Relaxed structures: amorphous Si20Ge12S68

A learned potential made each cell by melting and quenching, and set its density. DFT then relaxed only the atoms.

A cell of the glass (Ge10S55Si16), relaxed in r2SCAN-D3:
81
Lattice="14.0031 0 0 0 14.0031 0 0 0 14.0031" pbc="T T T"
Ge 9.84 2.759 0.079
S 12.353 9.71 0.749
S 10.511 4.689 0.972
S 10.793 12.829 1.178
S 0.335 12.388 1.255
Si 12.405 11.58 1.771
S 12.801 1.615 1.969
S 2.313 1.356 2.128
S 0.159 5.043 2.101
S 9.392 1.81 2.165
Ge 0.416 0.219 2.486
Si 11.177 0.363 2.653
Si 12.836 9.068 2.748
Si 9.978 3.853 2.856
S 0.834 8.382 2.977
S 3.48 4.904 3.249
S 5.896 2.347 3.521
Si 13.81 6.584 3.518
S 11.8 7.346 3.468
S 8.329 4.984 3.576
Ge 1.37 4.226 3.844
S 12.377 10.863 3.784
Si 2.655 0.747 4.157
S 11.565 3.843 4.218
S 4.476 13.577 4.251
S 3.853 11.595 4.409
Si 4.462 3.577 4.532
S 11.118 13.823 4.546
S 0.83 13.817 4.668
Ge 7.279 3.489 4.839
S 0.511 5.747 5.338
S 2.956 2.395 5.535
S 8.658 2.132 5.886
S 8.484 9.194 5.876
S 5.709 4.541 6.002
Ge 10.507 3.378 6.141
Si 4.687 11.476 6.362
S 6.673 12.262 6.483
S 10.122 10.275 6.591
S 5.098 9.422 6.811
S 12.099 2.061 6.985
Si 7.042 10.257 7.068
S 10.518 5.13 7.457
S 3.384 12.543 7.698
Ge 8.571 6.357 7.801
S 9.765 13.359 7.945
Ge 10.936 1.157 8.592
Si 9.759 9.764 8.635
S 1.741 1.671 8.774
S 2.105 9.442 8.821
S 10.304 7.71 8.932
S 5.036 7.106 9.019
S 7.719 10.134 9.105
Si 2.982 11.309 9.396
S 9.563 2.556 9.644
Si 10.448 12.773 9.864
S 13.131 3.552 10.046
S 13.804 7.017 9.976
S 11.06 10.724 10.01
S 12.178 0.027 10.072
S 5.319 1.993 10.099
Ge 3.713 8.604 10.144
S 2.525 4.718 10.192
S 7.941 5.698 10.224
Si 1.18 3.051 10.315
S 5.869 5.792 10.379
Si 2.346 0.509 10.452
S 1.602 12.498 10.547
S 4.61 10.605 10.606
S 4.515 0.293 10.671
Si 12.88 5.429 11.078
Si 1.417 6.262 11.186
Ge 9.484 7.366 11.228
S 9.026 13.225 11.406
Ge 9.484 1.409 11.535
S 10.828 5.444 11.537
S 1.538 1.743 11.995
S 2.803 7.688 11.97
S 11.303 1.725 12.832
S 8.023 2.516 12.839
S 0.235 5.432 12.755

A cell of the glass (Ge9S54Si16), relaxed in r2SCAN-D3:
79
Lattice="13.8876 0 0 0 13.8876 0 0 0 13.8876" pbc="T T T"
S 3.358 8.948 0.129
Si 11.452 0.565 0.204
S 5.575 1.573 0.197
S 11.631 2.709 0.17
S 6.569 10.733 0.393
S 8.301 3.652 0.494
S 8.071 7.487 0.599
Si 8.322 9.616 0.73
S 13.627 10.468 0.886
Ge 2.434 7.194 1.179
Ge 13.462 12.663 1.176
S 3.404 10.531 1.439
S 11.401 7.528 1.529
S 3.644 5.477 2
Si 5.409 10.242 2.144
S 1.406 13.524 2.085
S 11.606 13.485 2.102
S 9.229 10.338 2.531
S 0.962 7.591 2.807
Ge 0.13 9.667 2.918
S 5.642 8.311 3.001
Si 10.543 8.728 3.083
S 5.816 11.446 3.852
Si 1.318 12.847 4.111
S 12.198 9.507 4.208
S 1.458 10.746 4.381
S 9.415 7.554 4.491
Si 6.099 9.496 4.737
S 3.007 13.723 5.044
S 13.648 13.805 5.24
S 6.007 5.962 5.318
S 1.451 3.09 5.353
Si 8.281 9.056 5.534
S 9.459 10.871 5.718
Si 1.451 1.038 5.92
S 2.509 6.566 6.192
S 4.759 9.403 6.419
Ge 4.544 5.69 6.81
Si 2.113 3.273 7.386
S 7.997 8.199 7.487
S 6.738 12.216 7.541
S 4.199 3.581 7.553
Ge 8.841 11.577 7.713
S 13.261 7.636 7.792
S 1.704 1.26 8.021
Ge 1.328 6.509 8.033
Si 5.898 8.482 7.969
S 10.182 13.319 8.148
S 13.118 11.769 8.313
S 0.886 4.438 8.69
S 5.119 6.685 8.758
S 0.777 10.764 9.139
S 3.837 12.495 9.157
S 9.598 10.184 9.319
Si 0.161 8.694 9.44
Si 5.796 11.658 9.368
Ge 11.16 11.795 9.439
S 1.997 7.732 9.818
S 5.852 9.597 9.82
S 4.407 1.778 10.78
Si 4.47 13.53 10.899
S 7.513 2.564 11.066
S 12.808 9.105 11.147
S 6.438 12.706 11.102
S 9.464 3.264 11.231
S 10.704 6.594 12.123
S 12.661 7.262 12.112
S 5.154 4.901 12.55
S 3.261 13.296 12.66
Si 3.854 1.452 12.833
Ge 6.581 3.243 13.023
S 13.09 13.53 13.048
S 9.835 9.838 13.119
Si 9.69 2.518 13.214
S 1.812 6.139 13.176
S 9.5 0.38 13.256
S 2.295 2.675 13.584
Ge 3.333 4.652 13.831
Si 10.049 7.805 13.77

A cell of the glass (Ge10S55Si16), relaxed in r2SCAN-D3:
81
Lattice="14.0031 0 0 0 14.0031 0 0 0 14.0031" pbc="T T T"
S 11.231 4.099 0.036
Si 6.104 3.44 0.34
Si 9.314 4.066 0.951
S 1.727 5.455 1.448
S 8.387 5.944 1.372
S 9.243 11.615 1.496
S 5.865 11.356 1.784
S 0.777 9.049 1.93
S 4.335 8.064 1.956
S 2.547 12.798 2.069
S 7.058 0.499 2.282
S 5.787 3.725 2.427
Ge 2.236 7.43 2.355
Si 7.554 12.463 2.51
S 9.441 3.251 2.918
Ge 7.707 4.679 3.104
Ge 4.483 12.414 3.138
S 13.863 0.841 3.233
S 8.225 8.694 3.273
Si 9.211 10.591 3.372
Si 1.36 4.989 3.501
S 5.543 0.338 3.709
S 13.348 4.344 3.869
Ge 1.441 13.455 3.879
S 2.448 3.32 4.292
S 11.032 9.965 4.276
S 1.893 6.821 4.465
S 8.097 11.992 4.517
Ge 0.392 2.536 4.59
Si 9.789 8.27 4.638
S 10.763 6.455 4.667
S 4.314 11.111 4.959
S 7.221 5.481 5.055
S 0.822 11.744 5.18
S 2.933 0.239 5.385
Si 2.768 12.18 5.968
Ge 9.219 5.745 6.326
S 13.791 1.737 6.564
S 8.637 8.259 6.561
S 10.909 10.77 7.555
S 5.243 0.45 7.715
S 10.786 0.367 8.05
S 12.816 4.84 7.961
S 2.9 11.688 8.033
Si 0.192 3.2 8.058
S 2.23 3.844 8.122
S 7.911 12.241 8.21
Ge 9.888 8.966 8.303
S 12.597 13.411 8.487
Si 3.822 13.419 8.917
S 11.331 7.517 9.199
Si 6.559 13.569 9.162
Si 11.783 11.638 9.308
Si 9.333 13.406 9.312
S 2.151 0.525 9.599
S 13.561 2.369 9.917
Ge 2.877 2.636 9.887
Si 12.352 4.121 9.919
S 13.442 10.486 9.942
S 7.98 0.821 10.148
S 8.539 9.153 10.056
S 5.042 2.907 10.256
S 10.372 3.593 10.484
S 5.109 12.729 10.474
S 10.374 12.248 10.781
Ge 10.205 8.034 11.048
S 12.786 5.535 11.472
S 2.232 3.459 11.86
Si 13.183 9.869 11.968
Si 10.844 4.921 12.107
Si 4.329 3.352 12.242
S 9.29 6.383 12.207
S 0.67 8.363 12.241
S 11.229 9.294 12.589
S 5.317 5.023 13.112
S 13.769 11.346 13.409
S 4.829 1.863 13.687
S 8.073 2.884 13.679
S 3.403 10.31 13.656
S 4.092 8.38 13.934
Ge 1.257 9.754 13.886

A cell of the glass (Ge10S55Si16), relaxed in r2SCAN-D3:
81
Lattice="14.0031 0 0 0 14.0031 0 0 0 14.0031" pbc="T T T"
S 9.552 9.301 0.006
Ge 1.216 11.678 0.092
Si 11.843 12.695 0.256
S 4.502 12.212 0.416
S 10.738 5.774 0.452
Si 8.088 8.185 1.037
S 3.604 2.047 1.121
S 13.032 11.234 1.055
Si 9.531 0.906 1.222
Ge 5.07 3.961 1.258
S 2.132 9.832 1.36
S 0.186 4.808 1.633
S 10.195 12.939 1.631
S 6.62 9.535 1.75
S 3.674 5.861 1.96
S 7.58 1.068 2.129
S 10.595 2.391 2.404
Si 10.802 6.746 2.373
S 12.503 8.044 2.352
Si 1.965 5.112 2.816
S 8.871 7.46 2.915
Si 13.368 6.196 3.024
Ge 8.752 2.226 3.61
S 2.337 3.213 3.845
S 11.529 5.388 3.847
S 1.107 6.579 4.173
S 7.818 4.151 4.304
S 8.784 0.932 5.493
Si 1.996 3.778 5.824
Ge 7.369 3.396 6.341
S 13.986 4.327 6.309
S 12.716 10.179 6.31
S 5.418 2.354 6.536
S 3.345 5.346 6.494
S 13.99 8.629 6.896
S 9.146 2.281 7.021
S 2.188 2.058 7.103
S 12.763 1.259 7.387
Si 4.754 4.146 7.498
S 6.687 5.282 7.564
Si 0.247 2.755 7.699
Si 12.631 11.076 8.255
S 11.127 12.567 8.434
S 11.985 6.036 8.626
S 0.545 11.966 8.614
Si 13.047 7.906 8.678
Si 12.39 0.147 9.185
S 4.455 3.997 9.601
S 11.96 9.481 9.55
S 0.385 3.436 9.725
Si 6.297 5.025 9.843
S 0.738 7.158 9.875
Si 13.485 5.322 9.962
S 3.604 0.476 10.191
S 0.053 13.258 10.17
S 6.223 7.033 10.445
S 11.324 1.455 10.484
S 3.978 12.555 10.775
S 7.847 4.197 10.983
S 9.805 7.121 11.217
S 2.513 1.348 11.689
Ge 7.854 6.319 11.84
S 13.053 5.205 12.023
S 1.33 10.168 12.134
Ge 0.054 7.194 12.284
S 10.944 12.356 12.3
Si 11.127 0.457 12.375
S 7.043 11.35 12.443
S 6.065 1.01 12.478
Ge 5.428 12.914 12.483
S 12.631 8.743 12.825
S 4.714 4.263 12.883
S 4.523 8.768 12.876
Ge 4.164 2.145 13.021
S 9.412 1.478 13.168
Ge 10.735 7.603 13.181
S 1.94 6.906 13.28
Si 2.47 9.032 13.477
S 12.735 0.611 13.766
Ge 5.646 10.382 13.904
S 7.217 6.499 13.965

A cell of the glass (Ge9S54Si16), relaxed in r2SCAN-D3:
79
Lattice="13.8876 0 0 0 13.8876 0 0 0 13.8876" pbc="T T T"
S 6.778 3.923 0.202
S 3.456 11.123 0.267
S 0.82 8.904 0.435
Ge 3.479 13.313 0.498
Si 7.826 7.902 0.645
S 6.246 9.288 0.634
S 9.745 8.788 0.801
S 4.174 6.294 1.136
S 0.178 12.009 1.121
Ge 5.364 2.213 1.277
S 2.139 3.746 1.446
S 8.461 12.171 1.404
Si 5.923 5.164 1.578
S 13.359 1.48 1.713
Si 6.715 13.359 1.78
Si 0.156 10.109 2.084
Ge 7.116 10.615 2.233
S 7.504 6.525 2.375
Ge 1.525 1.867 2.514
S 3.025 0.204 2.597
S 7.086 1.317 2.622
Si 3.381 4.994 2.644
S 12.167 9.749 3.002
S 5.551 11.995 2.951
S 5.225 4.081 3.31
Si 12.832 2.191 3.645
S 11.775 4.07 3.603
S 4.499 8.771 3.63
S 1.47 9.916 3.781
Ge 6.496 7.969 4.019
S 8.072 9.517 3.962
S 2.399 5.821 4.32
S 0.872 2.25 4.601
S 11.402 1.062 4.76
Ge 13.446 9.583 4.831
Si 10.821 3.077 5.219
Ge 3.902 7.275 5.23
S 8.713 3.392 5.279
S 6.051 6.611 5.688
S 12.936 7.694 5.896
S 4.875 12.909 6.151
S 8.349 0.048 6.507
S 13.166 11.015 6.51
S 9.282 7.737 6.583
Si 8.137 2.129 6.912
S 11.815 3.85 6.938
S 2.795 7.818 7.059
S 9.999 9.566 7.166
Si 6.333 0.079 7.264
S 6.04 2.209 7.257
Ge 12.219 9.196 7.38
S 5.885 9.736 7.545
Si 4.974 11.638 7.879
S 8.604 6.879 8.314
Si 4.014 9.047 8.366
S 11.885 0.639 8.456
Si 11.098 2.626 8.524
S 3.09 10.983 8.568
S 8.992 2.736 8.778
S 6.139 12.937 9.122
S 10.302 6.168 9.19
S 12.976 8.842 9.438
S 1.161 1.902 9.649
S 1.772 13.792 9.625
Si 13.006 1.46 10.073
S 4.001 7.881 10.107
S 12 3.322 10.33
Ge 11.169 7.919 10.316
S 9.622 9.336 11.049
S 4.535 9.176 11.588
S 1.052 11.222 11.633
Si 1.075 13.345 11.598
S 12.962 0.204 11.788
S 11.652 7.038 12.319
Si 9.803 8.002 12.701
S 8.029 6.769 12.785
S 2.131 0.618 13.081
Si 1.398 10.857 13.69
S 5.639 13.769 13.797

A cell of the glass (Ge10S54Si16), relaxed in r2SCAN-D3:
80
Lattice="13.9434 0 0 0 13.9434 0 0 0 13.9434" pbc="T T T"
Ge 7.737 11.47 0.125
S 6.864 3.771 0.276
S 4.619 1.006 0.443
Si 8.72 2.693 0.6
S 11.498 9.551 0.616
Ge 10.997 11.738 0.628
S 1.179 7.216 0.688
Ge 3.011 5.938 0.981
S 5.65 11.499 0.967
S 12.556 13.244 0.979
S 2.572 3.776 1.101
S 10.363 3.838 1.316
Si 6.116 2.201 1.494
S 9.11 11.99 1.79
S 7.93 1.236 1.984
S 4.113 6.177 2.879
S 2.95 11.603 2.936
Ge 3.535 4.004 3.117
Si 12.826 13.142 3.097
S 5.277 2.656 3.415
S 0.627 0.309 3.608
S 13.446 11.185 3.699
S 11.039 0.017 3.866
S 7.688 9.555 4.128
Si 1.293 12.286 4.082
S 1.887 3.721 4.578
Si 3.782 11.352 4.887
S 7.07 6.05 4.985
S 5.667 12.295 5.196
S 4.316 9.346 5.355
Si 6.242 10.262 5.521
Ge 8.659 8.831 5.996
S 2.147 12.114 6.031
Si 11.072 13.792 6.02
S 8.716 6.582 6.092
S 5.458 5.752 6.218
S 10.809 9.44 6.188
S 7.764 2.849 6.287
S 9.274 12.709 6.484
S 11.265 1.851 6.629
S 4.3 2.129 6.619
Si 2.529 3.294 6.588
S 12.507 12.451 6.869
Ge 5.859 3.657 7.028
Si 10.723 11.334 7.188
S 7.207 9.824 7.379
S 0.963 2.203 7.478
S 2.595 4.986 7.895
Si 8.216 2.926 8.394
S 13.227 8.986 8.599
Si 10.735 2.078 8.743
S 9.973 4.074 8.761
Si 1.009 3.871 8.866
S 8.888 1.051 9.14
S 13.126 4.834 9.062
S 6.41 3.7 9.201
S 10.344 11.128 9.278
S 2.585 10.599 9.681
Si 11.874 9.86 10.032
S 12.204 1.507 10.124
Ge 0.702 9.417 10.258
S 1.38 3.31 10.892
S 1.329 7.442 11.046
Ge 13.053 3.438 11.077
S 10.843 8.327 11.124
S 13.312 10.797 11.355
Ge 3.179 11.072 11.696
S 3.994 13.026 11.929
S 11.516 4.815 12.013
S 10.47 11.913 12.401
Ge 10.201 9.694 12.742
S 7.356 13.174 12.654
S 9.601 1.898 12.8
Si 2.264 7.808 12.912
S 4.036 6.653 13.059
S 8.013 9.456 13.14
S 13.125 2.326 13.278
Si 11.241 3.201 13.383
S 2.597 9.923 13.412
Si 5.471 13.172 13.611
